Relaxed point defects in Sr2GaAl (R3m)

Each is one defect in a periodic cell, named by the atoms that it adds and removes. Nearby atoms may have rearranged, and its site needn't be the most stable one. Unless it was free, the lattice is the bulk crystal's, which may come from another functional.

One Sr vacancy (Al12Ga12Sr23), relaxed in r2SCAN+rVV10:
47
Lattice="-4.3937 -10.1469 8.3798 -4.3937 12.6836 -16.7596 2.1969 -21.5621 8.3798" pbc="T T T"
Al -4.391 10.193 -14.446
Sr -4.388 5.077 -12.212
Sr -2.215 -1.279 -8.368
Sr -4.38 2.539 -8.38
Sr -2.196 -8.878 -8.345
Ga -2.197 -6.331 -6.176
Ga -6.582 1.263 -6.176
Al -4.352 -7.631 -6.066
Al -6.586 -3.802 -6.061
Al -2.194 -3.802 -6.1
Ga -4.396 -2.538 -6.102
Al -4.39 0.001 -6.1
Ga -2.197 1.266 -6.119
Al -2.202 3.806 -6.076
Sr -4.393 -12.667 -3.846
Sr -6.575 -8.886 -3.846
Sr -4.367 -5.092 -3.839
Sr -2.194 -1.266 -3.84
Sr -6.593 -1.236 -3.839
Sr -4.385 -15.209 0
Sr -0.008 -15.225 0.005
Sr -2.189 -11.444 0.018
Sr -4.415 -7.589 0.018
Sr -2.198 -3.796 0.02
Ga -2.193 -8.876 2.22
Al -4.425 -17.775 2.288
Ga -2.223 -16.504 2.269
Al -2.199 -13.957 2.304
Ga -4.396 -12.683 2.261
Ga -0.011 -12.689 2.279
Al -4.388 -10.144 2.257
Al 0.008 -10.144 2.275
Al -2.19 -6.336 2.275
Ga -4.404 -5.08 2.279
Ga 0.001 -5.047 2.286
Sr -2.225 -19.034 4.534
Sr -4.415 -15.241 4.534
Sr -2.202 -11.405 4.543
Sr -4.387 -7.62 4.543
Sr -0.01 -15.226 4.557
Sr -2.19 -21.567 8.4
Sr -0.018 -17.759 8.39
Sr -4.358 -17.736 8.413
Sr -2.208 -13.967 8.39
Ga -0.015 -22.839 10.59
Al -2.206 -24.104 10.671
Ga -2.173 -19.038 10.665

One Ga vacancy (Al12Ga11Sr24), relaxed in r2SCAN+rVV10:
47
Lattice="-4.3937 -10.1469 8.3798 -4.3937 12.6836 -16.7596 2.1969 -21.5621 8.3798" pbc="T T T"
Al -4.399 10.151 -14.474
Sr -4.406 5.066 -12.246
Sr -4.385 -5.07 -8.385
Sr -6.583 -1.263 -8.385
Sr -4.406 2.538 -8.393
Sr -2.206 6.336 -8.392
Al -4.393 -7.616 -6.094
Ga -2.195 -6.342 -6.122
Al -6.58 -3.799 -6.1
Al -2.199 -3.803 -6.1
Ga -4.381 -2.529 -6.124
Al -4.393 -0.003 -6.1
Ga -6.59 1.27 -6.122
Ga -2.193 1.277 -6.129
Al -2.211 3.812 -6.098
Sr -4.392 -12.695 -3.821
Sr -6.6 -8.871 -3.821
Sr -2.195 -8.877 -3.824
Sr -4.386 -5.069 -3.829
Sr -6.583 -1.264 -3.829
Sr -2.183 -1.261 -3.825
Sr -4.399 -15.232 -0.013
Sr -6.573 -11.405 -0.005
Sr -2.199 -11.415 0.024
Sr -4.395 -7.612 0.024
Sr -0.013 -7.618 0.03
Sr -2.197 -3.812 -0.009
Ga -2.206 -16.494 2.248
Al -4.398 -17.759 2.28
Al -2.197 -13.967 2.282
Ga -4.384 -12.684 2.251
Ga 0 -12.695 2.254
Al -4.401 -10.151 2.298
Al 0.013 -10.17 2.283
Al -2.211 -6.319 2.283
Ga -4.404 -5.068 2.254
Ga -0.004 -5.076 2.253
Sr -2.197 -11.417 4.529
Sr -4.396 -7.609 4.529
Sr -2.203 -19.021 4.55
Sr -4.393 -15.228 4.55
Sr 0.001 -15.219 4.553
Sr -2.203 -21.559 8.37
Sr -4.391 -10.146 8.374
Ga -0.001 -22.831 10.641
Ga -2.201 -19.027 10.633
Al -2.187 -24.093 10.659

One Al vacancy (Al11Ga12Sr24), relaxed in r2SCAN+rVV10:
47
Lattice="-4.3937 -10.1469 8.3798 -4.3937 12.6836 -16.7596 2.1969 -21.5621 8.3798" pbc="T T T"
Al -4.394 10.122 -14.479
Sr -4.407 5.066 -12.197
Sr -2.199 -1.269 -8.38
Sr -4.45 2.577 -8.264
Al -4.416 -7.598 -6.099
Ga -2.247 -6.309 -6.117
Al -6.585 -3.802 -6.103
Al -2.201 -3.789 -6.097
Ga -4.398 -2.539 -6.123
Al -4.382 -0.012 -6.097
Ga -6.587 1.208 -6.117
Ga -2.189 1.267 -6.117
Al -2.169 3.814 -6.094
Sr -2.141 -8.846 -3.943
Sr -4.392 -12.692 -3.823
Sr -6.597 -8.873 -3.823
Sr -4.398 -5.07 -3.82
Sr -6.59 -1.274 -3.82
Sr -2.184 -1.261 -3.816
Sr -2.2 -11.41 -0.004
Sr -4.391 -7.615 -0.004
Sr -0.011 -7.616 -0.017
Sr -6.579 -3.798 -0.009
Sr -2.191 -3.81 -0.008
Sr -6.524 -18.987 0.119
Sr -4.387 -15.289 0.116
Ga -2.146 -16.459 2.249
Al -2.176 -13.932 2.286
Ga -4.391 -12.676 2.263
Ga 0.014 -12.664 2.261
Al -4.396 -10.148 2.287
Al -0.011 -10.137 2.281
Ga -2.206 -8.884 2.262
Al -2.194 -6.356 2.281
Ga -4.37 -5.072 2.261
Ga 0.001 -5.097 2.256
Sr -2.262 -18.98 4.42
Sr -4.387 -15.299 4.42
Sr 0.009 -15.215 4.552
Sr -2.194 -11.404 4.567
Sr -4.382 -7.614 4.567
Sr -2.198 -21.555 8.372
Sr -0.01 -17.761 8.355
Sr -2.205 -13.958 8.355
Ga -0.009 -22.835 10.643
Ga -2.217 -19.013 10.635
Al -2.201 -24.101 10.663
